Relaxed structures: NbPt8

Films of NbPt8 with (001) faces were cut to different thicknesses. Each has the bulk's composition, and bare surfaces. The in-plane lattice was held at the bulk's, and all atoms relaxed.

The (001) surface of NbPt8 (I4/mmm), 3.9 Å film, relaxed in r2SCAN:
18
Lattice="8.4043 0 0 0 8.4043 0 0 0 14.9563" pbc="T T F"
Pt 1.524 1.524 6.32
Pt 6.88 1.524 6.32
Pt 1.524 6.88 6.32
Pt 6.88 6.88 6.32
Pt 4.202 1.612 6.652
Pt 1.612 4.202 6.652
Pt 6.793 4.202 6.652
Pt 4.202 6.793 6.652
Nb 4.202 4.202 7.129
Nb 0 0 7.827
Pt 2.59 0 8.305
Pt 5.814 0 8.305
Pt 0 2.59 8.305
Pt 0 5.814 8.305
Pt 2.678 2.678 8.636
Pt 5.726 2.678 8.636
Pt 2.678 5.726 8.636
Pt 5.726 5.726 8.636

The (001) surface of NbPt8 (I4/mmm), 3.9 Å film, relaxed in PBEsol:
18
Lattice="8.3512 0 0 0 8.3512 0 0 0 14.9563" pbc="T T F"
Pt 1.446 1.446 6.437
Pt 6.905 1.446 6.437
Pt 1.446 6.905 6.437
Pt 6.905 6.905 6.437
Pt 4.176 1.509 6.593
Pt 1.509 4.176 6.593
Pt 6.842 4.176 6.593
Pt 4.176 6.842 6.593
Nb 4.176 4.176 6.91
Nb 0 0 8.046
Pt 2.666 0 8.363
Pt 5.685 0 8.363
Pt 0 2.666 8.363
Pt 0 5.685 8.363
Pt 2.73 2.73 8.52
Pt 5.622 2.73 8.52
Pt 2.73 5.622 8.52
Pt 5.622 5.622 8.52

The (001) surface of NbPt8 (I4/mmm), 5.9 Å film, relaxed in r2SCAN:
27
Lattice="8.4043 0 0 0 8.4043 0 0 0 16.9126" pbc="T T F"
Pt 1.378 1.378 6.499
Pt 7.026 1.378 6.499
Pt 1.378 7.026 6.499
Pt 7.026 7.026 6.499
Pt 4.202 1.459 6.586
Pt 1.459 4.202 6.586
Nb 4.202 4.202 6.641
Pt 6.946 4.202 6.586
Pt 4.202 6.946 6.586
Nb 0 0 8.456
Pt 2.722 0 8.456
Pt 5.682 0 8.456
Pt 0 2.722 8.456
Pt 2.807 2.807 8.456
Pt 5.597 2.807 8.456
Pt 2.807 5.597 8.456
Pt 5.597 5.597 8.456
Pt 0 5.682 8.456
Pt 4.202 1.459 10.327
Pt 1.459 4.202 10.327
Nb 4.202 4.202 10.272
Pt 6.946 4.202 10.327
Pt 4.202 6.946 10.327
Pt 1.378 1.378 10.414
Pt 7.026 1.378 10.414
Pt 1.378 7.026 10.414
Pt 7.026 7.026 10.414

The (001) surface of NbPt8 (I4/mmm), 5.9 Å film, relaxed in PBEsol:
27
Lattice="8.3512 0 0 0 8.3512 0 0 0 16.9126" pbc="T T F"
Pt 1.374 1.374 6.516
Pt 6.977 1.374 6.516
Pt 1.374 6.977 6.516
Pt 6.977 6.977 6.516
Pt 4.176 1.427 6.6
Pt 1.427 4.176 6.6
Nb 4.176 4.176 6.629
Pt 6.925 4.176 6.6
Pt 4.176 6.925 6.6
Nb 0 0 8.456
Pt 2.708 0 8.456
Pt 5.643 0 8.456
Pt 0 2.708 8.456
Pt 2.797 2.797 8.456
Pt 5.555 2.797 8.456
Pt 0 5.643 8.456
Pt 2.797 5.555 8.456
Pt 5.555 5.555 8.456
Pt 4.176 1.427 10.313
Pt 1.427 4.176 10.313
Nb 4.176 4.176 10.283
Pt 6.925 4.176 10.313
Pt 4.176 6.925 10.313
Pt 1.374 1.374 10.397
Pt 6.977 1.374 10.397
Pt 1.374 6.977 10.397
Pt 6.977 6.977 10.397

The (001) surface of NbPt8 (I4/mmm), 7.8 Å film, relaxed in r2SCAN:
36
Lattice="8.4043 0 0 0 8.4043 0 0 0 18.8689" pbc="T T F"
Pt 1.39 1.39 6.501
Pt 7.014 1.39 6.501
Pt 1.39 7.014 6.501
Pt 7.014 7.014 6.501
Pt 4.202 1.45 6.574
Pt 1.45 4.202 6.574
Nb 4.202 4.202 6.629
Pt 6.954 4.202 6.574
Pt 4.202 6.954 6.574
Nb 0 0 8.297
Pt 2.759 0 8.464
Pt 5.645 0 8.464
Pt 0 2.759 8.464
Pt 2.838 2.838 8.455
Pt 5.566 2.838 8.455
Pt 0 5.645 8.464
Pt 2.838 5.566 8.455
Pt 5.566 5.566 8.455
Pt 1.364 1.364 10.414
Pt 4.202 1.443 10.405
Pt 7.04 1.364 10.414
Pt 1.443 4.202 10.405
Pt 6.961 4.202 10.405
Pt 1.364 7.04 10.414
Pt 4.202 6.961 10.405
Pt 7.04 7.04 10.414
Nb 4.202 4.202 10.572
Nb 0 0 12.24
Pt 2.752 0 12.294
Pt 5.653 0 12.294
Pt 0 2.752 12.294
Pt 0 5.653 12.294
Pt 2.812 2.812 12.368
Pt 5.592 2.812 12.368
Pt 2.812 5.592 12.368
Pt 5.592 5.592 12.368

The (001) surface of NbPt8 (I4/mmm), 7.8 Å film, relaxed in PBEsol:
36
Lattice="8.3512 0 0 0 8.3512 0 0 0 18.8689" pbc="T T F"
Pt 1.383 1.383 6.522
Pt 6.968 1.383 6.522
Pt 1.383 6.968 6.522
Pt 6.968 6.968 6.522
Pt 4.176 1.427 6.59
Pt 1.427 4.176 6.59
Nb 4.176 4.176 6.623
Pt 6.924 4.176 6.59
Pt 4.176 6.924 6.59
Nb 0 0 8.326
Pt 2.743 0 8.47
Pt 5.608 0 8.47
Pt 0 2.743 8.47
Pt 2.818 2.818 8.456
Pt 5.533 2.818 8.456
Pt 2.818 5.533 8.456
Pt 5.533 5.533 8.456
Pt 0 5.608 8.47
Pt 1.357 1.357 10.412
Pt 4.176 1.433 10.399
Pt 6.994 1.357 10.412
Pt 1.433 4.176 10.399
Pt 6.919 4.176 10.399
Pt 4.176 6.919 10.399
Pt 1.357 6.994 10.412
Pt 6.994 6.994 10.412
Nb 4.176 4.176 10.542
Nb 0 0 12.245
Pt 2.748 0 12.279
Pt 5.603 0 12.279
Pt 0 2.748 12.279
Pt 2.792 2.792 12.347
Pt 5.559 2.792 12.347
Pt 0 5.603 12.279
Pt 2.792 5.559 12.347
Pt 5.559 5.559 12.347
